Relaxed surfaces of Y2Zn3Si (Pmc21)

Miller indices refer to the conventional cell with roughly a = 4.3 Å, b = 7.5 Å, c = 7.3 Å. A slab's termination, or an adsorbate's site, needn't be the most stable one. Unless it was free, the lattice is the bulk crystal's, which may come from another functional.

A (112) slab (6 Si, 12 Y and 18 Zn atoms), relaxed in RPBE with the first 12 atoms held:
36
Lattice="8.7675 0 0 -4.3692 10.5639 0 0 0 21.8771" pbc="T T F"
Zn 2.202 4.979 10.29
Zn 6.58 4.751 10.52
Si 4.401 9.985 10.575
Zn 0.012 9.85 10.709
Y 4.307 2.533 10.927
Y -2.255 7.813 10.934
Y 0.071 2.589 10.991
Y 2.275 7.878 10.988
Zn 6.566 0.599 11.164
Zn 2.188 0.376 11.399
Si -0.003 5.604 11.449
Zn 4.386 5.474 11.587
Zn 0.001 1.802 7.966
Zn 4.35 1.813 7.96
Si -2.204 7.104 8.089
Zn 2.177 7.078 8.114
Y -0.097 5.076 8.33
Y 4.464 5.078 8.346
Y 2.206 10.347 8.343
Y -2.197 10.347 8.404
Si 2.171 2.914 8.73
Zn 4.394 8.148 8.689
Zn -0.027 8.122 8.769
Zn 6.569 2.762 8.856
Zn -0.007 7.648 13.003
Si 6.598 2.15 13.175
Zn 2.207 2.228 13.217
Zn 4.449 7.453 13.283
Y 2.087 5.225 13.513
Y 4.395 10.54 13.546
Y 4.396 0.063 13.618
Y -2.046 5.318 13.596
Zn 4.433 3.333 13.826
Si -2.152 8.581 13.822
Zn 2.202 8.477 13.942
Zn -0.022 3.202 14.047

A (112) slab (6 Si, 12 Y and 18 Zn atoms), relaxed in RPBE with the first 20 atoms held:
36
Lattice="8.7675 0 0 -4.3692 10.5639 0 0 0 21.8771" pbc="T T F"
Zn -0.022 3.202 6.58
Zn 2.202 8.477 6.685
Zn 4.433 3.333 6.801
Si -2.152 8.581 6.806
Y 4.396 0.063 7.009
Y -2.046 5.318 7.031
Y 2.087 5.225 7.115
Y 4.395 10.54 7.082
Zn 4.449 7.453 7.345
Zn 2.207 2.228 7.41
Si 6.598 2.15 7.452
Zn -0.007 7.648 7.624
Zn 4.386 5.474 9.04
Zn 2.188 0.376 9.228
Si -0.003 5.604 9.178
Zn 6.566 0.599 9.463
Y 0.071 2.589 9.636
Y 2.275 7.878 9.639
Y 4.307 2.533 9.7
Y -2.255 7.813 9.693
Zn 2.202 4.779 10.146
Zn 0.019 9.972 10.113
Zn 6.576 4.788 10.181
Si 4.393 10.042 10.155
Zn 6.568 2.769 11.784
Si 2.171 2.918 11.906
Zn -0.037 8.119 11.897
Zn 4.398 8.121 11.933
Y -0.039 5.072 12.282
Y 4.409 5.062 12.278
Y -2.222 10.347 12.265
Y 2.227 10.358 12.314
Si -2.207 7.049 12.52
Zn 2.179 7.095 12.547
Zn 4.349 1.793 12.645
Zn 0.003 1.815 12.673

A (112) slab with O added as an adsorbate (1 O, 6 Si, 12 Y and 18 Zn atoms), relaxed in RPBE with the first 20 atoms held:
37
Lattice="8.7675 0 0 -4.3692 10.5639 0 0 0 21.8771" pbc="T T F"
Zn 0.001 1.802 6.716
Zn 4.35 1.813 6.71
Si -2.204 7.104 6.839
Zn 2.177 7.078 6.864
Y -0.097 5.076 7.08
Y 4.464 5.078 7.096
Y 2.206 10.347 7.093
Y -2.197 10.347 7.154
Zn 4.394 8.148 7.439
Si 2.171 2.914 7.48
Zn -0.027 8.122 7.519
Zn 6.569 2.762 7.606
Zn 2.202 4.979 9.04
Zn 6.58 4.751 9.27
Si 4.401 9.985 9.325
Zn 0.012 9.85 9.459
Y 4.307 2.533 9.677
Y 0.071 2.589 9.741
Y -2.255 7.813 9.684
Y 2.275 7.878 9.738
Zn 6.578 0.522 9.989
Si -0.003 5.695 10.045
Zn 2.201 0.245 10.323
Zn 4.37 5.553 10.347
Zn 0.006 7.77 11.637
Si 6.565 2.184 11.925
Zn 2.245 2.225 11.975
Zn 4.471 7.429 12.07
Y 4.39 10.506 12.321
Y 4.429 0.097 12.402
Y 1.828 5.22 12.385
Y -1.793 5.296 12.4
Zn 4.416 3.468 12.562
Si -2.128 8.63 12.555
Zn 2.213 8.482 12.674
Zn 0.008 2.862 12.923
O 0.004 4.829 13.447

A (112) slab with O added as an adsorbate (1 O, 6 Si, 12 Y and 18 Zn atoms), relaxed in RPBE with the first 20 atoms held:
37
Lattice="8.7675 0 0 -4.3692 10.5639 0 0 0 21.8771" pbc="T T F"
Zn -0.022 3.202 6.58
Zn 2.202 8.477 6.685
Zn 4.433 3.333 6.801
Si -2.152 8.581 6.806
Y 4.396 0.063 7.009
Y -2.046 5.318 7.031
Y 2.087 5.225 7.115
Y 4.395 10.54 7.082
Zn 4.449 7.453 7.345
Zn 2.207 2.228 7.41
Si 6.598 2.15 7.452
Zn -0.007 7.648 7.624
Zn 4.386 5.474 9.04
Zn 2.188 0.376 9.228
Si -0.003 5.604 9.178
Zn 6.566 0.599 9.463
Y 0.071 2.589 9.636
Y 2.275 7.878 9.639
Y 4.307 2.533 9.7
Y -2.255 7.813 9.693
Zn 0.027 9.847 9.899
Zn 6.583 4.75 10.139
Zn 2.215 4.804 10.192
Si 4.388 10.062 10.192
Zn 0 7.903 11.649
Zn 6.613 2.746 11.76
Si 2.131 2.892 11.912
Zn 4.415 8.211 11.986
Y -0.052 4.99 12.312
Y 4.462 5.14 12.255
Y -1.889 10.324 12.339
Y 1.895 10.34 12.41
Zn -0.009 1.574 12.546
Zn 2.205 7.044 12.5
Si -2.167 7.065 12.54
Zn 4.382 2.19 12.795
O 4.347 0.219 13.277

A (112) slab (6 Si, 12 Y and 18 Zn atoms), relaxed in RPBE with the first 20 atoms held:
36
Lattice="8.7675 0 0 -4.3692 10.5639 0 0 0 21.8771" pbc="T T F"
Zn 0.001 1.802 6.716
Zn 4.35 1.813 6.71
Si -2.204 7.104 6.839
Zn 2.177 7.078 6.864
Y -0.097 5.076 7.08
Y 4.464 5.078 7.096
Y 2.206 10.347 7.093
Y -2.197 10.347 7.154
Zn 4.394 8.148 7.439
Si 2.171 2.914 7.48
Zn -0.027 8.122 7.519
Zn 6.569 2.762 7.606
Zn 2.202 4.979 9.04
Zn 6.58 4.751 9.27
Si 4.401 9.985 9.325
Zn 0.012 9.85 9.459
Y 4.307 2.533 9.677
Y 0.071 2.589 9.741
Y -2.255 7.813 9.684
Y 2.275 7.878 9.738
Zn 6.568 0.524 9.975
Si -0.002 5.676 10.127
Zn 4.388 5.572 10.299
Zn 2.193 0.214 10.377
Zn -0.011 7.675 11.766
Si 6.593 2.191 11.901
Zn 2.204 2.251 11.973
Zn 4.45 7.517 12.01
Y 2.079 5.252 12.235
Y -2.041 5.344 12.314
Y 8.715 0.021 12.352
Y 4.438 0.097 12.414
Si -2.153 8.672 12.537
Zn 4.428 3.364 12.575
Zn 2.197 8.497 12.686
Zn -0.023 3.235 12.785

A (112) slab with CO added as an adsorbate (1 C, 1 O, 6 Si, 12 Y and 18 Zn atoms), relaxed in RPBE with the first 20 atoms held:
38
Lattice="8.7675 0 0 -4.3692 10.5639 0 0 0 21.8771" pbc="T T F"
Zn 0.001 1.802 6.716
Zn 4.35 1.813 6.71
Si -2.204 7.104 6.839
Zn 2.177 7.078 6.864
Y -0.097 5.076 7.08
Y 4.464 5.078 7.096
Y 2.206 10.347 7.093
Y -2.197 10.347 7.154
Zn 4.394 8.148 7.439
Si 2.171 2.914 7.48
Zn -0.027 8.122 7.519
Zn 6.569 2.762 7.606
Zn 2.202 4.979 9.04
Zn 6.58 4.751 9.27
Si 4.401 9.985 9.325
Zn 0.012 9.85 9.459
Y 4.307 2.533 9.677
Y 0.071 2.589 9.741
Y -2.255 7.813 9.684
Y 2.275 7.878 9.738
Zn 6.571 0.54 9.964
Si 0.004 5.68 10.131
Zn 4.385 5.561 10.31
Zn 2.19 0.209 10.404
Si 6.612 2.252 11.827
Zn -0.01 7.699 11.759
Zn 2.217 2.288 11.958
Zn 4.472 7.549 11.973
Y 2.085 5.296 12.247
Y -2.046 5.378 12.309
Y 4.476 0.129 12.525
Y 8.633 0.05 12.464
Zn 4.438 3.425 12.546
Si -2.139 8.692 12.517
Zn 2.23 8.504 12.622
Zn -0.01 3.284 12.775
C 2.35 10.542 13.788
O 5.708 0.069 14.512

A (112) slab with CO added as an adsorbate (1 C, 1 O, 6 Si, 12 Y and 18 Zn atoms), relaxed in RPBE with the first 20 atoms held:
38
Lattice="8.7675 0 0 -4.3692 10.5639 0 0 0 21.8771" pbc="T T F"
Zn -0.022 3.202 6.58
Zn 2.202 8.477 6.685
Zn 4.433 3.333 6.801
Si -2.152 8.581 6.806
Y 4.396 0.063 7.009
Y -2.046 5.318 7.031
Y 2.087 5.225 7.115
Y 4.395 10.54 7.082
Zn 4.449 7.453 7.345
Zn 2.207 2.228 7.41
Si 6.598 2.15 7.452
Zn -0.007 7.648 7.624
Zn 4.386 5.474 9.04
Zn 2.188 0.376 9.228
Si -0.003 5.604 9.178
Zn 6.566 0.599 9.463
Y 0.071 2.589 9.636
Y 2.275 7.878 9.639
Y 4.307 2.533 9.7
Y -2.255 7.813 9.693
Zn 6.575 4.762 10.12
Zn 0.028 9.97 10.08
Si 4.38 10.044 10.122
Zn 2.208 4.836 10.175
Zn 6.547 2.812 11.783
Si 2.148 3.001 11.907
Zn 4.411 8.196 11.91
Zn -0.081 8.216 11.984
Y -0.075 5.146 12.237
Y 4.438 5.128 12.257
Y -2.137 10.435 12.326
Y 2.189 10.409 12.42
Si -2.226 7.105 12.548
Zn 2.176 7.12 12.47
Zn -0.012 1.913 12.64
Zn 4.3 1.936 12.622
C -0.161 10.366 13.534
O 0.853 10.174 14.264

A (011) slab (4 Si, 8 Y and 12 Zn atoms), relaxed in RPBE with the first 12 atoms held:
24
Lattice="4.3765 0 0 0 10.5729 0 0 0 24.166" pbc="T T F"
Zn 0 0.318 10.054
Si 2.188 5.881 10.34
Y 2.188 2.66 10.793
Y 0 7.956 10.794
Zn 0 4.682 10.947
Si 2.188 10.245 11.232
Zn 2.188 8.382 12.934
Zn 0 3.279 13.122
Y 0 0.058 13.322
Y 2.188 5.344 13.312
Zn 2.188 2.183 13.817
Zn 0 7.652 14.007
Zn 2.188 3.533 7.795
Zn 0 8.788 7.906
Y 2.188 0.25 8.079
Y 0 5.56 8.108
Zn 2.188 7.697 8.505
Zn 0 2.5 8.627
Zn 0 5.488 15.484
Si 2.188 0.353 15.611
Y 2.188 7.772 16.001
Y 0 2.493 16.101
Si 2.188 4.493 16.184
Zn 0 9.766 16.217

A (011) slab (4 Si, 8 Y and 12 Zn atoms), relaxed in RPBE with the first 13 atoms held:
24
Lattice="4.3765 0 0 0 10.5729 0 0 0 24.166" pbc="T T F"
Zn 2.188 3.533 6.545
Zn 0 8.788 6.656
Y 2.188 0.25 6.829
Y 0 5.56 6.858
Zn 2.188 7.697 7.255
Zn 0 2.5 7.377
Zn 0 0.318 8.804
Si 2.188 5.881 9.09
Y 2.188 2.66 9.543
Y 0 7.956 9.544
Zn 0 4.682 9.697
Si 2.188 10.245 9.982
Zn 2.188 8.382 11.684
Zn 0 3.22 11.793
Y 0 0.171 12.005
Y 2.188 5.399 12.002
Zn 0 7.574 12.694
Zn 2.188 2.367 12.779
Zn 0 5.456 14.212
Si 2.188 0.322 14.329
Y 2.188 7.742 14.715
Y 0 2.457 14.892
Si 2.188 4.437 14.87
Zn 0 9.736 14.892

A (011) slab (4 Si, 8 Y and 12 Zn atoms), relaxed in RPBE with the first 13 atoms held:
24
Lattice="4.3765 0 0 0 10.5729 0 0 0 24.166" pbc="T T F"
Si 2.188 4.493 6.732
Zn 0 9.766 6.699
Y 0 2.493 6.815
Y 2.188 7.772 6.915
Si 2.188 0.353 7.305
Zn 0 5.488 7.432
Zn 0 7.652 8.909
Zn 2.188 2.183 9.099
Y 0 0.058 9.594
Y 2.188 5.344 9.604
Zn 0 3.279 9.794
Zn 2.188 8.382 9.982
Si 2.188 10.245 11.684
Zn 0 4.735 11.885
Y 2.188 2.648 12.097
Y 0 7.951 12.065
Si 2.188 5.847 12.613
Zn 0 0.392 12.776
Zn 0 2.511 14.265
Zn 2.188 7.731 14.354
Y 2.188 0.264 14.795
Y 0 5.571 14.778
Zn 0 8.81 14.957
Zn 2.188 3.554 15.07

A (011) slab with O added as an adsorbate (1 O, 8 Si, 16 Y and 24 Zn atoms), relaxed in RPBE with the first 26 atoms held:
49
Lattice="8.753 0 0 0 10.5729 0 0 0 24.166" pbc="T T F"
Si 2.188 4.493 6.732
Si 6.565 4.493 6.732
Zn 0 9.766 6.699
Zn 4.376 9.766 6.699
Y 0 2.493 6.815
Y 4.376 2.493 6.815
Y 2.188 7.772 6.915
Y 6.565 7.772 6.915
Si 2.188 0.353 7.305
Si 6.565 0.353 7.305
Zn 0 5.488 7.432
Zn 4.376 5.488 7.432
Zn 0 7.652 8.909
Zn 4.376 7.652 8.909
Zn 2.188 2.183 9.099
Zn 6.565 2.183 9.099
Y 0 0.058 9.594
Y 4.376 0.058 9.594
Y 2.188 5.344 9.604
Y 6.565 5.344 9.604
Zn 0 3.279 9.794
Zn 4.376 3.279 9.794
Zn 2.188 8.382 9.982
Zn 6.565 8.382 9.982
Si 2.188 10.245 11.684
Si 6.565 10.245 11.684
Zn 4.382 4.73 11.92
Zn 8.748 4.73 11.92
Y 2.188 2.632 12.127
Y 6.565 2.624 12.07
Y 4.465 7.94 12.084
Y 8.665 7.94 12.084
Si 2.188 5.914 12.475
Si 6.565 5.819 12.662
Zn 4.382 0.38 12.773
Zn 8.747 0.38 12.773
Zn 2.188 7.908 14.104
Zn 4.425 2.507 14.273
Zn 8.704 2.507 14.273
Zn 6.565 7.517 14.589
Y 2.188 0.216 14.768
Y 6.565 0.234 14.786
Zn 6.565 3.759 14.942
Y 0.337 5.53 14.918
Y 4.04 5.53 14.918
Zn 4.402 8.77 14.97
Zn 8.727 8.77 14.97
Zn 2.188 3.147 15.286
O 2.188 5.098 15.89

A (011) slab with O added as an adsorbate (1 O, 8 Si, 16 Y and 24 Zn atoms), relaxed in RPBE with the first 26 atoms held:
49
Lattice="8.753 0 0 0 10.5729 0 0 0 24.166" pbc="T T F"
Zn 2.188 3.533 6.545
Zn 6.565 3.533 6.545
Zn 0 8.788 6.656
Zn 4.376 8.788 6.656
Y 2.188 0.25 6.829
Y 6.565 0.25 6.829
Y 0 5.56 6.858
Y 4.376 5.56 6.858
Zn 2.188 7.697 7.255
Zn 6.565 7.697 7.255
Zn 0 2.5 7.377
Zn 4.376 2.5 7.377
Zn 0 0.318 8.804
Zn 4.376 0.318 8.804
Si 2.188 5.881 9.09
Si 6.565 5.881 9.09
Y 2.188 2.66 9.543
Y 6.565 2.66 9.543
Y 0 7.956 9.544
Y 4.376 7.956 9.544
Zn 0 4.682 9.697
Zn 4.376 4.682 9.697
Si 2.188 10.245 9.982
Si 6.565 10.245 9.982
Zn 2.188 8.382 11.684
Zn 6.565 8.382 11.684
Zn 0 3.229 11.799
Zn 4.377 3.172 11.764
Y 0 0.151 12.045
Y 4.377 0.172 11.996
Y 2.245 5.401 12.005
Y 6.508 5.401 12.005
Zn 0 7.391 12.448
Zn 2.181 2.372 12.795
Zn 6.573 2.372 12.795
Zn 4.377 7.628 12.807
Zn 0.001 5.354 14.015
Zn 4.376 5.529 14.285
Si 2.221 0.353 14.37
Si 6.533 0.353 14.37
Y 1.877 7.79 14.809
Y 6.876 7.79 14.808
Zn 4.377 9.619 14.837
Y 4.377 2.487 14.902
Y 0 2.561 14.922
Si 2.198 4.462 14.89
Si 6.556 4.465 14.892
Zn 0 10.171 15.166
O 0 8.251 15.766

A (011) slab (8 Si, 16 Y and 24 Zn atoms), relaxed in RPBE with the first 26 atoms held:
48
Lattice="8.753 0 0 0 10.5729 0 0 0 24.166" pbc="T T F"
Si 2.188 4.493 6.732
Si 6.565 4.493 6.732
Zn 0 9.766 6.699
Zn 4.376 9.766 6.699
Y 0 2.493 6.815
Y 4.376 2.493 6.815
Y 2.188 7.772 6.915
Y 6.565 7.772 6.915
Si 2.188 0.353 7.305
Si 6.565 0.353 7.305
Zn 0 5.488 7.432
Zn 4.376 5.488 7.432
Zn 0 7.652 8.909
Zn 4.376 7.652 8.909
Zn 2.188 2.183 9.099
Zn 6.565 2.183 9.099
Y 0 0.058 9.594
Y 4.376 0.058 9.594
Y 2.188 5.344 9.604
Y 6.565 5.344 9.604
Zn 0 3.279 9.794
Zn 4.376 3.279 9.794
Zn 2.188 8.382 9.982
Zn 6.565 8.382 9.982
Si 2.188 10.245 11.684
Si 6.565 10.245 11.684
Zn 4.378 4.741 11.877
Zn 8.752 4.741 11.877
Y 2.188 2.646 12.109
Y 6.565 2.646 12.105
Y 4.378 7.948 12.078
Y 8.751 7.948 12.078
Si 2.188 5.845 12.604
Si 6.565 5.842 12.617
Zn 0 0.39 12.762
Zn 4.377 0.39 12.762
Zn 4.378 2.487 14.288
Zn 8.752 2.487 14.288
Zn 2.188 7.693 14.398
Zn 6.565 7.696 14.389
Y 2.188 0.24 14.79
Y 6.565 0.235 14.787
Y 0.006 5.541 14.779
Y 4.371 5.541 14.779
Zn 0.002 8.777 14.972
Zn 4.374 8.777 14.972
Zn 2.188 3.509 15.088
Zn 6.565 3.512 15.086

A (011) slab with CO added as an adsorbate (1 C, 1 O, 8 Si, 16 Y and 24 Zn atoms), relaxed in RPBE with the first 26 atoms held:
50
Lattice="8.753 0 0 0 10.5729 0 0 0 24.166" pbc="T T F"
Si 2.188 4.493 6.732
Si 6.565 4.493 6.732
Zn 0 9.766 6.699
Zn 4.376 9.766 6.699
Y 0 2.493 6.815
Y 4.376 2.493 6.815
Y 2.188 7.772 6.915
Y 6.565 7.772 6.915
Si 2.188 0.353 7.305
Si 6.565 0.353 7.305
Zn 0 5.488 7.432
Zn 4.376 5.488 7.432
Zn 0 7.652 8.909
Zn 4.376 7.652 8.909
Zn 2.188 2.183 9.099
Zn 6.565 2.183 9.099
Y 0 0.058 9.594
Y 4.376 0.058 9.594
Y 2.188 5.344 9.604
Y 6.565 5.344 9.604
Zn 0 3.279 9.794
Zn 4.376 3.279 9.794
Zn 2.188 8.382 9.982
Zn 6.565 8.382 9.982
Si 2.188 10.245 11.684
Si 6.565 10.245 11.684
Zn 0 4.749 11.915
Zn 4.381 4.748 11.897
Y 2.185 2.647 12.113
Y 6.571 2.632 12.075
Y 4.39 7.929 12.08
Y 8.748 7.935 12.095
Si 6.567 5.838 12.615
Si 2.183 5.897 12.559
Zn 4.376 0.345 12.77
Zn 8.746 0.367 12.761
Zn 4.413 2.449 14.241
Zn 0.004 2.471 14.264
Zn 6.564 7.633 14.424
Zn 2.2 7.715 14.367
Y 2.181 0.212 14.77
Y 6.57 0.248 14.784
Y 0.115 5.521 14.926
Y 4.202 5.494 14.89
Zn 8.733 8.801 14.932
Zn 6.568 3.533 14.996
Zn 4.398 8.778 14.956
Zn 2.228 3.345 15.073
C 2.311 5.367 16.221
O 1.277 5.486 16.923

A (011) slab with CO added as an adsorbate (1 C, 1 O, 8 Si, 16 Y and 24 Zn atoms), relaxed in RPBE with the first 26 atoms held:
50
Lattice="8.753 0 0 0 10.5729 0 0 0 24.166" pbc="T T F"
Zn 2.188 3.533 6.545
Zn 6.565 3.533 6.545
Zn 0 8.788 6.656
Zn 4.376 8.788 6.656
Y 2.188 0.25 6.829
Y 6.565 0.25 6.829
Y 0 5.56 6.858
Y 4.376 5.56 6.858
Zn 2.188 7.697 7.255
Zn 6.565 7.697 7.255
Zn 0 2.5 7.377
Zn 4.376 2.5 7.377
Zn 0 0.318 8.804
Zn 4.376 0.318 8.804
Si 2.188 5.881 9.09
Si 6.565 5.881 9.09
Y 2.188 2.66 9.543
Y 6.565 2.66 9.543
Y 0 7.956 9.544
Y 4.376 7.956 9.544
Zn 0 4.682 9.697
Zn 4.376 4.682 9.697
Si 2.188 10.245 9.982
Si 6.565 10.245 9.982
Zn 2.188 8.382 11.684
Zn 6.565 8.382 11.684
Zn 0.004 3.198 11.774
Zn 4.387 3.211 11.782
Y 0.001 0.155 12.004
Y 4.387 0.186 11.983
Y 2.201 5.392 11.993
Y 6.57 5.393 12.008
Zn 8.746 7.51 12.631
Zn 4.372 7.559 12.698
Zn 2.198 2.389 12.774
Zn 6.578 2.388 12.797
Zn 4.38 5.441 14.196
Si 2.213 0.347 14.304
Si 6.565 0.322 14.326
Zn 0.028 5.483 14.257
Si 2.204 4.395 14.845
Si 6.575 4.392 14.846
Y 2.096 7.742 14.838
Y 6.578 7.72 14.834
Zn 4.372 9.729 14.834
Y 4.385 2.448 14.898
Y 0.011 2.462 14.896
Zn 0.034 9.795 14.865
C 0.121 7.775 16.037
O 7.842 7.614 16.738

A (112) slab with H added as an adsorbate (1 H, 6 Si, 12 Y and 18 Zn atoms), relaxed in RPBE with the first 20 atoms held:
37
Lattice="8.7675 0 0 -4.3692 10.5639 0 0 0 21.8771" pbc="T T F"
Zn 0.001 1.802 6.716
Zn 4.35 1.813 6.71
Si -2.204 7.104 6.839
Zn 2.177 7.078 6.864
Y -0.097 5.076 7.08
Y 4.464 5.078 7.096
Y 2.206 10.347 7.093
Y -2.197 10.347 7.154
Zn 4.394 8.148 7.439
Si 2.171 2.914 7.48
Zn -0.027 8.122 7.519
Zn 6.569 2.762 7.606
Zn 2.202 4.979 9.04
Zn 6.58 4.751 9.27
Si 4.401 9.985 9.325
Zn 0.012 9.85 9.459
Y 4.307 2.533 9.677
Y 0.071 2.589 9.741
Y -2.255 7.813 9.684
Y 2.275 7.878 9.738
Zn 6.577 0.526 9.993
Si -0.005 5.672 10.106
Zn 4.379 5.556 10.318
Zn 2.191 0.235 10.352
Zn -0.009 7.684 11.73
Si 6.562 2.193 11.934
Zn 2.225 2.235 11.984
Zn 4.448 7.455 12.044
Y 2.001 5.228 12.245
Y -1.982 5.3 12.283
Y 4.362 10.534 12.348
Y 4.422 0.079 12.412
Zn 4.407 3.405 12.584
Si -2.159 8.627 12.551
Zn 2.193 8.479 12.689
Zn -0.007 3.036 12.768
H -0.035 4.682 13.383

A (112) slab with H added as an adsorbate (1 H, 6 Si, 12 Y and 18 Zn atoms), relaxed in RPBE with the first 20 atoms held:
37
Lattice="8.7675 0 0 -4.3692 10.5639 0 0 0 21.8771" pbc="T T F"
Zn -0.022 3.202 6.58
Zn 2.202 8.477 6.685
Zn 4.433 3.333 6.801
Si -2.152 8.581 6.806
Y 4.396 0.063 7.009
Y -2.046 5.318 7.031
Y 2.087 5.225 7.115
Y 4.395 10.54 7.082
Zn 4.449 7.453 7.345
Zn 2.207 2.228 7.41
Si 6.598 2.15 7.452
Zn -0.007 7.648 7.624
Zn 4.386 5.474 9.04
Zn 2.188 0.376 9.228
Si -0.003 5.604 9.178
Zn 6.566 0.599 9.463
Y 0.071 2.589 9.636
Y 2.275 7.878 9.639
Y 4.307 2.533 9.7
Y -2.255 7.813 9.693
Zn 6.573 4.742 10.119
Si 4.4 10.05 10.13
Zn 2.195 4.782 10.156
Zn 0.027 10.009 10.159
Zn 6.545 2.797 11.793
Zn 4.389 8.087 11.842
Si 2.21 2.938 11.924
Zn -0.051 8.215 11.967
Y -0.08 5.149 12.255
Y 4.432 5.088 12.261
Y -2.333 10.396 12.272
Y 2.348 10.413 12.336
Zn 2.166 7.142 12.546
Zn 4.367 1.74 12.646
Si -2.22 7.121 12.558
Zn 0.002 2.059 12.669
H 0.042 0.454 13.369

A (112) slab with OH added as an adsorbate (1 H, 1 O, 6 Si, 12 Y and 18 Zn atoms), relaxed in RPBE with the first 20 atoms held:
38
Lattice="8.7675 0 0 -4.3692 10.5639 0 0 0 21.8771" pbc="T T F"
Zn 0.001 1.802 6.716
Zn 4.35 1.813 6.71
Si -2.204 7.104 6.839
Zn 2.177 7.078 6.864
Y -0.097 5.076 7.08
Y 4.464 5.078 7.096
Y 2.206 10.347 7.093
Y -2.197 10.347 7.154
Zn 4.394 8.148 7.439
Si 2.171 2.914 7.48
Zn -0.027 8.122 7.519
Zn 6.569 2.762 7.606
Zn 2.202 4.979 9.04
Zn 6.58 4.751 9.27
Si 4.401 9.985 9.325
Zn 0.012 9.85 9.459
Y 4.307 2.533 9.677
Y 0.071 2.589 9.741
Y -2.255 7.813 9.684
Y 2.275 7.878 9.738
Zn 6.577 0.525 9.991
Si -0.001 5.673 10.095
Zn 2.195 0.256 10.323
Zn 4.376 5.548 10.321
Zn 0.001 7.743 11.639
Si 6.545 2.182 11.934
Zn 2.266 2.232 11.982
Zn 4.453 7.37 12.102
Y 1.939 5.223 12.304
Y -1.893 5.285 12.32
Y 4.384 10.436 12.324
Y 4.417 0.068 12.404
Zn 4.42 3.453 12.597
Si -2.14 8.567 12.577
Zn 2.196 8.453 12.691
Zn 0.015 2.813 12.793
O 0.001 4.973 13.648
H 0.004 4.972 14.619

A (112) slab with OH added as an adsorbate (1 H, 1 O, 6 Si, 12 Y and 18 Zn atoms), relaxed in RPBE with the first 20 atoms held:
38
Lattice="8.7675 0 0 -4.3692 10.5639 0 0 0 21.8771" pbc="T T F"
Zn -0.022 3.202 6.58
Zn 2.202 8.477 6.685
Zn 4.433 3.333 6.801
Si -2.152 8.581 6.806
Y 4.396 0.063 7.009
Y -2.046 5.318 7.031
Y 2.087 5.225 7.115
Y 4.395 10.54 7.082
Zn 4.449 7.453 7.345
Zn 2.207 2.228 7.41
Si 6.598 2.15 7.452
Zn -0.007 7.648 7.624
Zn 4.386 5.474 9.04
Zn 2.188 0.376 9.228
Si -0.003 5.604 9.178
Zn 6.566 0.599 9.463
Y 0.071 2.589 9.636
Y 2.275 7.878 9.639
Y 4.307 2.533 9.7
Y -2.255 7.813 9.693
Zn 6.566 4.712 10.081
Si 4.392 10.055 10.116
Zn 2.194 4.801 10.177
Zn 0.028 10.015 10.164
Zn 6.508 2.798 11.794
Zn 4.372 8.024 11.757
Si 2.234 2.95 11.94
Zn -0.058 8.303 12.039
Y -0.117 5.247 12.221
Y 4.439 5.091 12.254
Y -2.434 10.42 12.309
Y 2.425 10.427 12.383
Zn 2.152 7.153 12.545
Si -2.244 7.187 12.596
Zn 4.361 1.684 12.659
Zn -0.02 2.289 12.705
O 0.022 0.16 13.636
H 0.042 0.191 14.607

A (011) slab with H added as an adsorbate (1 H, 8 Si, 16 Y and 24 Zn atoms), relaxed in RPBE with the first 26 atoms held:
49
Lattice="8.753 0 0 0 10.5729 0 0 0 24.166" pbc="T T F"
Si 2.188 4.493 6.732
Si 6.565 4.493 6.732
Zn 0 9.766 6.699
Zn 4.376 9.766 6.699
Y 0 2.493 6.815
Y 4.376 2.493 6.815
Y 2.188 7.772 6.915
Y 6.565 7.772 6.915
Si 2.188 0.353 7.305
Si 6.565 0.353 7.305
Zn 0 5.488 7.432
Zn 4.376 5.488 7.432
Zn 0 7.652 8.909
Zn 4.376 7.652 8.909
Zn 2.188 2.183 9.099
Zn 6.565 2.183 9.099
Y 0 0.058 9.594
Y 4.376 0.058 9.594
Y 2.188 5.344 9.604
Y 6.565 5.344 9.604
Zn 0 3.279 9.794
Zn 4.376 3.279 9.794
Zn 2.188 8.382 9.982
Zn 6.565 8.382 9.982
Si 2.188 10.245 11.684
Si 6.565 10.245 11.684
Zn 4.389 4.73 11.877
Zn 8.741 4.73 11.877
Y 2.188 2.636 12.114
Y 6.565 2.624 12.079
Y 4.423 7.934 12.076
Y 8.706 7.934 12.076
Si 2.188 5.843 12.573
Si 6.565 5.813 12.658
Zn 4.379 0.382 12.776
Zn 8.751 0.382 12.776
Zn 2.188 7.82 14.219
Zn 4.404 2.504 14.276
Zn 8.725 2.504 14.276
Zn 6.565 7.592 14.511
Y 2.188 0.236 14.785
Y 6.565 0.246 14.795
Y 0.139 5.529 14.787
Y 4.238 5.529 14.787
Zn 6.565 3.645 14.991
Zn 4.39 8.778 14.958
Zn 8.74 8.778 14.958
Zn 2.188 3.331 15.133
H 2.188 4.959 15.82

A (011) slab with H added as an adsorbate (1 H, 8 Si, 16 Y and 24 Zn atoms), relaxed in RPBE with the first 26 atoms held:
49
Lattice="8.753 0 0 0 10.5729 0 0 0 24.166" pbc="T T F"
Zn 2.188 3.533 6.545
Zn 6.565 3.533 6.545
Zn 0 8.788 6.656
Zn 4.376 8.788 6.656
Y 2.188 0.25 6.829
Y 6.565 0.25 6.829
Y 0 5.56 6.858
Y 4.376 5.56 6.858
Zn 2.188 7.697 7.255
Zn 6.565 7.697 7.255
Zn 0 2.5 7.377
Zn 4.376 2.5 7.377
Zn 0 0.318 8.804
Zn 4.376 0.318 8.804
Si 2.188 5.881 9.09
Si 6.565 5.881 9.09
Y 2.188 2.66 9.543
Y 6.565 2.66 9.543
Y 0 7.956 9.544
Y 4.376 7.956 9.544
Zn 0 4.682 9.697
Zn 4.376 4.682 9.697
Si 2.188 10.245 9.982
Si 6.565 10.245 9.982
Zn 2.188 8.382 11.684
Zn 6.565 8.382 11.684
Zn 0 3.236 11.809
Zn 4.376 3.211 11.8
Y 0 0.141 12.036
Y 4.376 0.168 12.018
Y 2.204 5.41 12.01
Y 6.549 5.41 12.01
Zn 0 7.589 12.649
Zn 4.376 7.607 12.746
Zn 2.18 2.358 12.783
Zn 6.573 2.358 12.783
Zn 0 5.448 14.155
Zn 4.376 5.511 14.253
Si 2.221 0.351 14.376
Si 6.532 0.351 14.376
Y 2.079 7.775 14.755
Y 6.674 7.775 14.755
Y 0 2.506 14.913
Y 4.376 2.496 14.912
Si 2.19 4.468 14.882
Si 6.563 4.468 14.882
Zn 4.376 9.691 14.891
Zn 0 9.876 14.853
H 0 8.439 15.846
